Relaxed point defects in Ti3Sn2O10 (Cmm2)

Each is one defect in a periodic cell, named by the atoms that it adds and removes. Nearby atoms may have rearranged, and its site needn't be the most stable one. Unless it was free, the lattice is the bulk crystal's, which may come from another functional.

Mo in place of one Ti atom (MoO80Sn16Ti23, charge +2), loosely relaxed in r2SCAN:
120
Lattice="6.5914 -6.5968 0 -6.5914 -6.5968 0 0 0 -15.2957" pbc="T T T"
Mo 6.588 -6.598 -15.211
O -0.001 -11.899 -13.978
O -0.001 -1.295 -13.976
Ti -0.001 -9.736 -13.887
O -3.3 -8.598 -13.871
O 3.298 -8.598 -13.871
O -0.001 -7.862 -13.862
Ti -3.247 -6.595 -13.862
Ti 3.237 -6.596 -13.861
O -0.001 -5.333 -13.863
O -3.299 -4.597 -13.871
O 3.298 -4.597 -13.871
Ti -0.001 -3.458 -13.888
O -4.651 -6.597 -12.453
O 4.65 -6.597 -12.454
O -1.312 -9.909 -12.445
O 1.311 -9.909 -12.445
O -1.984 -6.597 -12.433
O 1.982 -6.597 -12.431
O -1.312 -3.286 -12.445
O 1.311 -3.286 -12.445
Ti -0.003 -6.598 -12.29
Ti -3.296 -3.298 -12.348
Ti 3.295 -3.298 -12.349
Ti -0.002 -0.001 -12.193
Sn -0.001 -9.889 -10.866
O -3.299 -8.653 -10.863
O 3.298 -8.653 -10.863
O -0.001 -7.835 -10.86
Sn -3.323 -6.597 -10.859
Sn 3.322 -6.597 -10.859
O -0.001 -5.36 -10.86
O -3.298 -4.541 -10.863
O 3.298 -4.541 -10.863
Sn -0.001 -3.306 -10.866
O -0.001 -11.952 -10.841
O -0.001 -1.243 -10.841
O -1.338 -9.899 -9.319
O 1.337 -9.899 -9.319
O -4.648 -6.597 -9.306
O -1.955 -6.597 -9.327
Ti 0 -6.597 -9.259
O 1.955 -6.597 -9.327
O 4.647 -6.597 -9.306
Ti -3.296 -3.299 -9.286
O -1.338 -3.296 -9.319
O 1.337 -3.295 -9.319
Ti 3.295 -3.299 -9.286
Ti -0.001 0 -9.189
O 0 -11.952 -7.771
Sn -0.001 -9.89 -7.761
O -3.293 -8.657 -7.792
O 3.292 -8.657 -7.792
O 0 -7.833 -7.788
Sn -3.287 -6.597 -7.761
Sn 3.285 -6.597 -7.761
O 0 -5.362 -7.788
O -3.293 -4.538 -7.792
O 3.292 -4.538 -7.792
Sn 0 -3.305 -7.761
O -0.001 -1.242 -7.771
O -1.318 -9.897 -6.19
O 1.317 -9.897 -6.19
O -4.616 -6.597 -6.194
O -1.972 -6.597 -6.19
Ti -0.001 -6.597 -6.236
O 1.971 -6.597 -6.19
O 4.616 -6.597 -6.194
Ti -3.296 -3.299 -6.241
O -1.318 -3.297 -6.19
O 1.317 -3.297 -6.19
Ti 3.295 -3.299 -6.241
Ti -0.001 -0.001 -6.198
O -0.001 -11.876 -4.795
O -3.295 -8.577 -4.802
O 3.295 -8.577 -4.801
O -0.001 -7.919 -4.804
Ti -3.298 -6.598 -4.751
Ti 3.295 -6.598 -4.752
O -0.001 -5.276 -4.804
O -3.295 -4.618 -4.802
O 3.294 -4.618 -4.802
O -0.001 -1.319 -4.795
Ti -0.001 -9.887 -4.745
Ti -0.001 -3.307 -4.745
O -1.258 -9.904 -3.227
O 1.257 -9.904 -3.227
O -4.565 -6.597 -3.234
O -2.029 -6.597 -3.244
Sn -0.001 -6.597 -3.209
O 2.027 -6.598 -3.245
O 4.563 -6.597 -3.233
Sn -3.296 -3.3 -3.195
O -1.258 -3.291 -3.227
O 1.257 -3.291 -3.227
Sn 3.295 -3.3 -3.195
Sn -0.001 -0.001 -3.202
Sn 0 -9.896 -1.603
O -3.305 -8.631 -1.557
O 3.303 -8.631 -1.557
O -0.001 -7.851 -1.557
Sn -3.286 -6.597 -1.626
Sn 3.283 -6.597 -1.627
O -0.001 -5.344 -1.557
O -3.305 -4.564 -1.556
O 3.303 -4.564 -1.556
Sn 0 -3.299 -1.603
O -0.001 -11.956 -1.529
O -0.001 -1.239 -1.529
Ti -0.004 -6.597 -0.06
O -1.311 -9.881 -0.01
O 1.31 -9.881 -0.01
O -4.648 -6.597 -0.032
O -1.989 -6.598 -0.012
O 1.988 -6.597 -0.012
O 4.645 -6.598 -0.032
Ti -3.296 -3.298 -0.002
O -1.312 -3.313 -0.01
O 1.31 -3.313 -0.01
Ti 3.295 -3.298 -0.002

Mo in place of one Ti atom (MoO80Sn16Ti23), loosely relaxed in r2SCAN:
120
Lattice="6.5914 -6.5968 0 -6.5914 -6.5968 0 0 0 -15.2957" pbc="T T T"
Ti -3.293 -9.891 -15.292
Ti 3.298 -9.89 -15.292
Mo 6.584 -6.593 -15.264
Ti 0.004 -9.833 -13.884
O -3.302 -8.596 -13.873
O 3.3 -8.595 -13.873
O -0.001 -7.86 -13.862
Ti -3.256 -6.591 -13.853
Ti 3.235 -6.591 -13.852
O -0.001 -5.327 -13.862
O -3.303 -4.591 -13.873
O 3.301 -4.592 -13.873
Ti 0.004 -3.353 -13.884
O 0.001 -11.802 -13.831
O 0.001 -1.385 -13.832
O -4.61 -6.593 -12.453
O 4.607 -6.593 -12.455
Ti 6.587 -6.595 -12.482
O -1.329 -9.862 -12.43
O 1.329 -9.861 -12.428
O -1.985 -6.593 -12.428
O 1.981 -6.593 -12.425
O -1.33 -3.326 -12.431
O 1.33 -3.326 -12.429
Ti -3.294 -9.891 -12.345
Ti 3.297 -9.892 -12.345
Ti -0.006 -6.594 -12.343
Sn -0.001 -9.903 -10.866
O -3.307 -8.651 -10.853
O 3.307 -8.651 -10.852
O -0.002 -7.834 -10.855
Sn -3.325 -6.594 -10.861
Sn 3.325 -6.594 -10.859
O -0.001 -5.354 -10.853
O -3.307 -4.537 -10.853
O 3.307 -4.537 -10.853
Sn -0.001 -3.285 -10.869
O -0.001 -11.949 -10.844
O -0.001 -1.24 -10.845
Ti 0 -13.191 -9.384
O -1.344 -9.883 -9.314
O 1.343 -9.883 -9.315
Ti 3.295 -9.893 -9.293
O -4.635 -6.594 -9.304
O -1.96 -6.594 -9.324
Ti -0.001 -6.594 -9.299
O 1.958 -6.595 -9.325
O 4.635 -6.594 -9.303
O -1.343 -3.305 -9.315
O 1.342 -3.305 -9.315
Ti 3.295 -3.297 -9.293
O 0 -11.95 -7.788
Sn 0 -9.897 -7.765
O -3.297 -8.654 -7.788
O 3.296 -8.654 -7.788
O -0.001 -7.832 -7.791
Sn -3.289 -6.594 -7.761
Sn 3.288 -6.594 -7.762
O 0 -5.356 -7.792
O -3.297 -4.535 -7.788
O 3.295 -4.535 -7.788
Sn 0 -3.292 -7.763
O 0 -1.238 -7.787
Ti 6.59 -6.595 -6.308
Ti -3.297 -9.892 -6.247
O -1.322 -9.888 -6.195
O 1.322 -9.887 -6.195
Ti 3.295 -9.893 -6.247
O -4.611 -6.594 -6.192
O -1.974 -6.594 -6.194
Ti -0.002 -6.596 -6.249
O 1.974 -6.594 -6.193
O 4.611 -6.594 -6.194
O -1.323 -3.299 -6.195
O 1.323 -3.3 -6.195
O -0.001 -11.865 -4.814
O -3.297 -8.574 -4.803
O 3.297 -8.574 -4.803
O -0.001 -7.912 -4.808
Ti 3.299 -6.594 -4.75
O -0.001 -5.274 -4.808
O -3.296 -4.614 -4.802
O 3.296 -4.614 -4.801
O -0.001 -1.321 -4.813
Ti -0.001 -9.904 -4.745
Ti -3.303 -6.594 -4.749
Ti -0.001 -3.286 -4.746
Sn -0.001 -13.188 -3.225
Sn -3.296 -9.891 -3.196
O -1.261 -9.891 -3.237
O 1.261 -9.892 -3.237
Sn 3.294 -9.892 -3.196
O -4.552 -6.593 -3.243
O -2.032 -6.593 -3.238
Sn -0.002 -6.595 -3.208
O 2.029 -6.594 -3.241
O 4.55 -6.593 -3.242
O -1.261 -3.294 -3.237
O 1.26 -3.294 -3.237
O 0 -11.93 -1.569
Sn 0 -9.89 -1.604
O -3.311 -8.626 -1.562
O 3.31 -8.626 -1.563
O -0.001 -7.851 -1.564
Sn -3.294 -6.593 -1.616
Sn 3.289 -6.593 -1.617
O -0.001 -5.337 -1.565
O -3.31 -4.56 -1.562
O 3.309 -4.56 -1.563
Sn 0 -3.299 -1.602
O 0 -1.257 -1.571
O -1.319 -9.872 -0.014
O 1.319 -9.872 -0.015
O -4.66 -6.593 -0.018
O -1.996 -6.593 -0.016
Ti -0.006 -6.594 -0.021
O 1.993 -6.593 -0.018
O 4.658 -6.593 -0.018
O -1.319 -3.314 -0.013
O 1.32 -3.315 -0.014

Mo in place of one Ti atom (MoO80Sn16Ti23, charge +1, atomic moments summing to 0.9 μB), loosely relaxed in r2SCAN:
120
Lattice="6.5914 -6.5968 0 -6.5914 -6.5968 0 0 0 -15.2957" pbc="T T T"
O -0.001 -11.907 -13.868
Ti -0.002 -9.891 -13.887
O -3.3 -8.608 -13.868
O 3.297 -8.609 -13.867
O -0.001 -7.874 -13.868
Ti -3.297 -6.594 -13.893
Ti 3.293 -6.592 -13.892
O -0.001 -5.308 -13.868
O -3.294 -4.579 -13.869
O 3.291 -4.58 -13.87
Ti -0.001 -3.29 -13.889
O -0.001 -1.282 -13.868
O -1.32 -9.892 -12.441
O 1.318 -9.892 -12.44
Ti 3.298 -9.892 -12.376
O -4.617 -6.594 -12.436
O -1.978 -6.593 -12.436
Ti -0.001 -6.572 -12.397
O 1.975 -6.593 -12.436
O 4.614 -6.594 -12.436
O -1.319 -3.295 -12.436
O 1.317 -3.295 -12.435
Ti 3.291 -3.295 -12.375
Ti -0.001 -0.01 -12.395
O -0.002 -11.951 -10.854
Sn -0.002 -9.893 -10.877
O -3.299 -8.656 -10.851
O 3.298 -8.655 -10.85
O -0.002 -7.834 -10.851
Sn -3.297 -6.593 -10.866
Sn 3.294 -6.593 -10.865
O -0.002 -5.356 -10.855
O -3.293 -4.533 -10.85
O 3.292 -4.531 -10.851
Sn -0.002 -3.297 -10.866
O -0.002 -1.235 -10.853
Ti -0.001 -13.166 -9.362
Ti -0.002 -6.63 -9.361
Ti -3.296 -9.892 -9.324
O -1.343 -9.891 -9.334
O 1.342 -9.891 -9.335
Ti 3.296 -9.892 -9.327
O -4.64 -6.592 -9.315
O -1.955 -6.594 -9.315
O 1.952 -6.594 -9.315
O 4.637 -6.591 -9.315
O -1.34 -3.293 -9.314
O 1.34 -3.293 -9.316
O -0.001 -11.952 -7.793
Sn 0 -9.885 -7.804
O -3.296 -8.653 -7.785
O 3.294 -8.653 -7.786
O -0.001 -7.82 -7.791
Sn -3.297 -6.596 -7.763
Sn 3.293 -6.595 -7.764
O -0.001 -5.34 -7.785
O -3.297 -4.537 -7.784
O 3.294 -4.536 -7.782
Sn 0.002 -3.287 -7.772
O -0.001 -1.236 -7.782
Ti -0.002 -6.51 -6.324
Ti -3.257 -3.301 -6.273
Ti 3.27 -3.301 -6.271
Ti -0.002 -0.03 -6.327
O -1.306 -9.889 -6.226
O 1.303 -9.889 -6.222
O -4.627 -6.588 -6.19
O -1.968 -6.596 -6.191
O 1.965 -6.596 -6.19
O 4.624 -6.588 -6.191
O -1.317 -3.292 -6.199
O 1.314 -3.292 -6.195
O -0.002 -11.817 -4.775
O -3.287 -8.574 -4.81
O 3.285 -8.574 -4.812
O -0.002 -7.964 -4.769
O -0.001 -5.284 -4.813
O -3.307 -4.609 -4.814
O 3.304 -4.609 -4.813
O -0.002 -1.305 -4.811
Mo 0 -9.878 -4.741
Ti -3.297 -6.597 -4.746
Ti 3.293 -6.599 -4.746
Ti 0.008 -3.275 -4.735
O -1.267 -9.894 -3.203
O 1.266 -9.893 -3.207
O -4.559 -6.589 -3.247
O -2.035 -6.593 -3.245
Sn -0.001 -6.564 -3.199
O 2.032 -6.595 -3.247
O 4.556 -6.589 -3.246
Sn -3.286 -3.296 -3.208
O -1.256 -3.295 -3.246
O 1.254 -3.294 -3.247
Sn 3.286 -3.296 -3.206
Sn -0.001 -0.009 -3.201
O -0.001 -11.932 -1.569
Sn -0.001 -9.889 -1.576
O -3.298 -8.631 -1.574
O 3.297 -8.631 -1.574
O -0.001 -7.846 -1.573
Sn -3.299 -6.594 -1.61
Sn 3.293 -6.593 -1.61
O -0.001 -5.323 -1.564
O -3.294 -4.556 -1.573
O 3.292 -4.556 -1.572
Sn -0.001 -3.292 -1.604
O -0.002 -1.261 -1.569
Ti -0.002 -13.181 -0.021
O -1.32 -9.89 -0.006
O 1.318 -9.89 -0.006
O -4.614 -6.591 -0.016
O -1.981 -6.595 -0.017
Ti -0.002 -6.605 -0.02
O 1.978 -6.596 -0.016
O 4.611 -6.592 -0.017
Ti -3.293 -3.295 -0.012
O -1.316 -3.293 -0.012
O 1.313 -3.293 -0.013
Ti 3.289 -3.295 -0.012

Mo in place of one Ti atom (MoO80Sn16Ti23, charge +2), loosely relaxed in HSE06:
120
Lattice="6.5914 -6.5968 0 -6.5914 -6.5968 0 0 0 -15.2957" pbc="T T T"
Ti -3.296 -3.298 -15.293
Ti 3.295 -3.298 -15.293
Mo 6.588 -6.597 -15.203
O -0.001 -11.903 -13.995
O -0.001 -1.291 -13.994
Ti -0.001 -9.707 -13.895
O -3.3 -8.606 -13.87
O 3.299 -8.605 -13.87
O -0.001 -7.849 -13.871
Ti -3.246 -6.595 -13.86
Ti 3.238 -6.596 -13.86
O -0.001 -5.346 -13.871
O -3.3 -4.59 -13.87
O 3.299 -4.59 -13.87
Ti -0.001 -3.488 -13.895
O -1.306 -9.901 -12.448
O 1.305 -9.901 -12.448
O -4.652 -6.597 -12.448
O -1.991 -6.597 -12.435
O 1.989 -6.597 -12.435
O 4.651 -6.597 -12.448
O -1.306 -3.293 -12.448
O 1.305 -3.294 -12.448
Ti -0.004 -6.598 -12.285
Ti -3.296 -3.298 -12.345
Ti 3.295 -3.298 -12.345
Ti -0.002 -0.001 -12.173
Sn 0 -9.885 -10.871
O -3.299 -8.658 -10.862
O 3.298 -8.658 -10.862
O -0.001 -7.827 -10.863
Sn -3.323 -6.597 -10.858
Sn 3.322 -6.597 -10.859
O -0.001 -5.368 -10.863
O -3.299 -4.536 -10.862
O 3.298 -4.536 -10.862
Sn -0.001 -3.31 -10.871
O -0.001 -11.957 -10.84
O -0.001 -1.239 -10.841
O -1.333 -9.898 -9.321
O 1.332 -9.898 -9.321
O -4.646 -6.597 -9.305
O -1.96 -6.597 -9.324
Ti -0.001 -6.597 -9.252
O 1.959 -6.597 -9.324
O 4.645 -6.597 -9.305
Ti -3.296 -3.299 -9.282
O -1.333 -3.297 -9.321
O 1.332 -3.297 -9.321
Ti 3.295 -3.299 -9.282
Ti -0.001 0 -9.173
O -0.001 -11.956 -7.768
Sn -0.001 -9.888 -7.761
O -3.294 -8.662 -7.792
O 3.293 -8.662 -7.792
O -0.001 -7.829 -7.79
Sn -3.291 -6.598 -7.759
Sn 3.29 -6.598 -7.759
O -0.001 -5.366 -7.79
O -3.295 -4.533 -7.792
O 3.293 -4.533 -7.792
Sn -0.001 -3.306 -7.761
O -0.001 -1.238 -7.768
O -1.313 -9.896 -6.193
O 1.312 -9.896 -6.192
O -4.612 -6.597 -6.192
O -1.977 -6.597 -6.192
Ti -0.001 -6.597 -6.236
O 1.976 -6.597 -6.192
O 4.611 -6.597 -6.192
Ti -3.296 -3.299 -6.238
O -1.313 -3.299 -6.193
O 1.312 -3.299 -6.192
Ti 3.295 -3.299 -6.238
Ti -0.001 -0.001 -6.187
O -0.001 -11.88 -4.794
O -3.296 -8.582 -4.803
O 3.295 -8.582 -4.803
O -0.001 -7.912 -4.808
Ti -3.298 -6.598 -4.753
Ti 3.296 -6.597 -4.753
O -0.001 -5.283 -4.809
O -3.296 -4.613 -4.803
O 3.294 -4.613 -4.803
O -0.001 -1.315 -4.794
Ti -0.001 -9.883 -4.748
Ti -0.001 -3.312 -4.748
O -1.254 -9.901 -3.231
O 1.253 -9.901 -3.231
O -4.563 -6.597 -3.238
O -2.034 -6.597 -3.244
Sn -0.001 -6.597 -3.21
O 2.033 -6.597 -3.245
O 4.562 -6.597 -3.237
Sn -3.296 -3.299 -3.188
O -1.254 -3.294 -3.231
O 1.253 -3.294 -3.231
Sn 3.295 -3.299 -3.188
Sn -0.001 -0.001 -3.191
Sn 0 -9.899 -1.606
O -3.305 -8.632 -1.556
O 3.304 -8.632 -1.555
O -0.001 -7.85 -1.562
Sn -3.296 -6.597 -1.625
Sn 3.293 -6.597 -1.625
O -0.001 -5.345 -1.562
O -3.305 -4.563 -1.555
O 3.304 -4.563 -1.556
Sn 0 -3.296 -1.606
O 0 -11.958 -1.524
O 0 -1.236 -1.524
Ti -0.004 -6.597 -0.073
O -1.306 -9.875 -0.009
O 1.305 -9.875 -0.009
O -4.653 -6.598 -0.026
O -2 -6.597 -0.008
O 1.999 -6.597 -0.008
O 4.653 -6.598 -0.027
O -1.306 -3.319 -0.009
O 1.304 -3.319 -0.009

Mo in place of one Ti atom (MoO80Sn16Ti23, charge +1, atomic moments summing to 1 μB), loosely relaxed in HSE06:
120
Lattice="6.5914 -6.5968 0 -6.5914 -6.5968 0 0 0 -15.2957" pbc="T T T"
Ti -3.293 -9.891 -15.288
Ti 3.298 -9.891 -15.288
Ti 0.003 -9.83 -13.891
O -3.3 -8.604 -13.875
O 3.299 -8.603 -13.875
O -0.001 -7.867 -13.872
Ti -3.254 -6.592 -13.853
Ti 3.239 -6.592 -13.852
O -0.001 -5.321 -13.872
O -3.299 -4.584 -13.875
O 3.298 -4.585 -13.875
Ti 0.003 -3.358 -13.891
O 0 -11.911 -13.846
O 0 -1.277 -13.846
O -1.316 -9.888 -12.44
O 1.315 -9.888 -12.44
O -4.614 -6.594 -12.441
O -1.989 -6.593 -12.437
O 1.987 -6.594 -12.436
O 4.613 -6.594 -12.44
O -1.316 -3.299 -12.44
O 1.315 -3.3 -12.44
Ti -3.294 -9.891 -12.34
Ti 3.298 -9.891 -12.34
Ti -0.006 -6.594 -12.32
Ti 6.586 -6.594 -12.332
Sn -0.001 -9.895 -10.87
O -3.298 -8.656 -10.858
O 3.297 -8.656 -10.858
O -0.001 -7.825 -10.866
Sn -3.315 -6.594 -10.856
Sn 3.314 -6.594 -10.855
O -0.001 -5.362 -10.865
O -3.298 -4.531 -10.857
O 3.297 -4.531 -10.857
Sn -0.001 -3.293 -10.87
O -0.001 -11.958 -10.841
O -0.001 -1.229 -10.84
Ti 0 -13.189 -9.3
Ti -3.296 -9.893 -9.285
O -1.337 -9.889 -9.32
O 1.336 -9.889 -9.32
Ti 3.295 -9.893 -9.284
O -4.637 -6.594 -9.307
O -1.959 -6.594 -9.323
Ti -0.001 -6.593 -9.273
O 1.958 -6.594 -9.323
O 4.636 -6.594 -9.307
O -1.337 -3.298 -9.32
O 1.336 -3.298 -9.32
O -0.001 -11.956 -7.787
Sn -0.001 -9.891 -7.766
O -3.296 -8.658 -7.792
O 3.295 -8.658 -7.792
O -0.001 -7.826 -7.795
Sn -3.291 -6.594 -7.762
Sn 3.289 -6.594 -7.763
O -0.001 -5.361 -7.795
O -3.296 -4.529 -7.792
O 3.295 -4.529 -7.792
Sn -0.001 -3.297 -7.766
O 0 -1.232 -7.787
Ti 6.59 -6.596 -6.277
Ti -3.297 -9.891 -6.243
O -1.316 -9.89 -6.197
O 1.315 -9.89 -6.197
Ti 3.295 -9.891 -6.243
O -4.611 -6.594 -6.197
O -1.98 -6.594 -6.195
Ti -0.002 -6.596 -6.237
O 1.979 -6.594 -6.196
O 4.61 -6.594 -6.197
O -1.316 -3.298 -6.197
O 1.315 -3.298 -6.197
O -0.001 -11.872 -4.819
Ti -0.001 -9.902 -4.752
O -3.298 -8.579 -4.806
O 3.297 -8.579 -4.806
O -0.001 -7.907 -4.812
Ti -3.3 -6.593 -4.756
Ti 3.298 -6.593 -4.756
O -0.001 -5.28 -4.811
O -3.298 -4.608 -4.806
O 3.297 -4.608 -4.806
Ti -0.001 -3.289 -4.752
O -0.001 -1.315 -4.819
Sn -0.001 -13.191 -3.235
Sn -3.296 -9.892 -3.192
O -1.257 -9.891 -3.24
O 1.255 -9.891 -3.24
Sn 3.295 -9.892 -3.192
O -4.554 -6.594 -3.246
O -2.035 -6.594 -3.249
Sn -0.001 -6.594 -3.205
O 2.033 -6.594 -3.25
O 4.552 -6.594 -3.246
O -1.257 -3.296 -3.24
O 1.255 -3.296 -3.24
O 0 -11.936 -1.577
Sn 0 -9.88 -1.612
O -3.303 -8.628 -1.56
O 3.302 -8.627 -1.559
O -0.001 -7.844 -1.559
Sn -3.289 -6.593 -1.626
Sn 3.285 -6.593 -1.627
O -0.001 -5.344 -1.559
O -3.303 -4.559 -1.56
O 3.302 -4.56 -1.56
Sn 0 -3.307 -1.612
O 0 -1.251 -1.577
O -1.306 -9.896 -0.012
O 1.305 -9.896 -0.012
O -4.669 -6.593 -0.03
O -2.007 -6.594 -0.009
Ti -0.007 -6.594 -0.016
O 2.006 -6.594 -0.009
O 4.67 -6.593 -0.032
Mo 6.586 -6.594 -0.005
O -1.306 -3.291 -0.012
O 1.305 -3.292 -0.012

Mo in place of one Ti atom (MoO80Sn16Ti23), loosely relaxed in HSE06:
120
Lattice="6.5914 -6.5968 0 -6.5914 -6.5968 0 0 0 -15.2957" pbc="T T T"
Ti -3.293 -9.891 -15.285
Ti 3.299 -9.891 -15.285
Mo 6.585 -6.594 -15.282
Ti 0.004 -9.842 -13.889
O -3.304 -8.605 -13.874
O 3.304 -8.604 -13.875
O -0.001 -7.85 -13.865
O -0.001 -5.337 -13.866
O -3.304 -4.582 -13.874
O 3.303 -4.583 -13.875
Ti 0.004 -3.345 -13.888
O 0.001 -11.804 -13.806
Ti -3.251 -6.591 -13.846
Ti 3.232 -6.591 -13.843
O 0 -1.383 -13.806
O -4.599 -6.593 -12.458
O 4.598 -6.594 -12.459
Ti 6.586 -6.594 -12.512
O -1.326 -9.856 -12.432
O 1.326 -9.855 -12.432
O -1.99 -6.593 -12.428
O 1.987 -6.594 -12.427
O -1.326 -3.331 -12.432
O 1.326 -3.332 -12.432
Ti -3.293 -9.891 -12.338
Ti 3.298 -9.891 -12.338
Ti -0.007 -6.594 -12.332
Sn -0.001 -9.904 -10.872
O -3.309 -8.656 -10.852
O 3.307 -8.655 -10.852
O -0.001 -7.826 -10.856
Sn -3.324 -6.593 -10.856
Sn 3.323 -6.593 -10.857
O -0.001 -5.362 -10.856
O -3.309 -4.532 -10.852
O 3.308 -4.532 -10.851
Sn -0.001 -3.283 -10.871
O -0.001 -11.949 -10.838
O -0.001 -1.238 -10.838
Ti -0.001 -13.19 -9.404
Ti -3.296 -9.893 -9.286
O -1.338 -9.881 -9.317
O 1.337 -9.881 -9.317
Ti 3.295 -9.893 -9.286
O -4.63 -6.594 -9.306
O -1.964 -6.594 -9.323
Ti -0.001 -6.593 -9.287
O 1.963 -6.594 -9.323
O 4.629 -6.594 -9.305
O -1.339 -3.307 -9.317
O 1.338 -3.306 -9.317
O -0.001 -11.953 -7.787
Sn -0.001 -9.897 -7.76
O -3.297 -8.659 -7.788
O 3.296 -8.659 -7.788
O -0.001 -7.827 -7.792
Sn -3.293 -6.594 -7.758
Sn 3.291 -6.594 -7.757
O -0.001 -5.361 -7.793
O -3.297 -4.529 -7.788
O 3.296 -4.529 -7.789
Sn -0.001 -3.291 -7.761
O -0.001 -1.235 -7.786
Ti 6.59 -6.595 -6.323
Ti -3.297 -9.892 -6.244
O -1.319 -9.888 -6.193
O 1.318 -9.888 -6.193
Ti 3.295 -9.892 -6.243
O -4.608 -6.594 -6.191
O -1.98 -6.594 -6.194
Ti -0.002 -6.596 -6.24
O 1.979 -6.594 -6.193
O 4.607 -6.594 -6.191
O -1.319 -3.3 -6.194
O 1.318 -3.3 -6.194
O -0.001 -11.869 -4.816
O -3.298 -8.579 -4.802
O 3.297 -8.579 -4.802
O -0.001 -7.906 -4.81
Ti -3.302 -6.594 -4.752
Ti 3.298 -6.594 -4.753
O -0.001 -5.28 -4.809
O -3.298 -4.609 -4.802
O 3.297 -4.609 -4.802
O -0.001 -1.317 -4.816
Ti -0.001 -9.915 -4.75
Ti -0.001 -3.276 -4.749
Sn -0.001 -13.19 -3.233
Sn -3.296 -9.892 -3.194
O -1.259 -9.886 -3.239
O 1.258 -9.886 -3.239
Sn 3.295 -9.892 -3.194
O -4.548 -6.593 -3.244
O -2.036 -6.594 -3.241
Sn -0.002 -6.594 -3.208
O 2.033 -6.594 -3.242
O 4.546 -6.593 -3.243
O -1.259 -3.3 -3.239
O 1.258 -3.301 -3.24
O 0 -11.931 -1.584
Sn 0 -9.888 -1.611
O -3.315 -8.628 -1.559
O 3.314 -8.627 -1.559
O -0.001 -7.847 -1.56
Sn -3.293 -6.593 -1.623
Sn 3.289 -6.593 -1.624
O -0.001 -5.342 -1.559
O -3.315 -4.559 -1.559
O 3.314 -4.56 -1.559
Sn 0 -3.3 -1.611
O 0.001 -1.256 -1.584
O -1.311 -9.875 -0.013
O 1.311 -9.875 -0.013
O -4.672 -6.594 -0.011
O -2.01 -6.594 -0.014
Ti -0.007 -6.594 -0.01
O 2.009 -6.594 -0.015
O 4.674 -6.594 -0.012
O -1.311 -3.312 -0.013
O 1.311 -3.313 -0.013
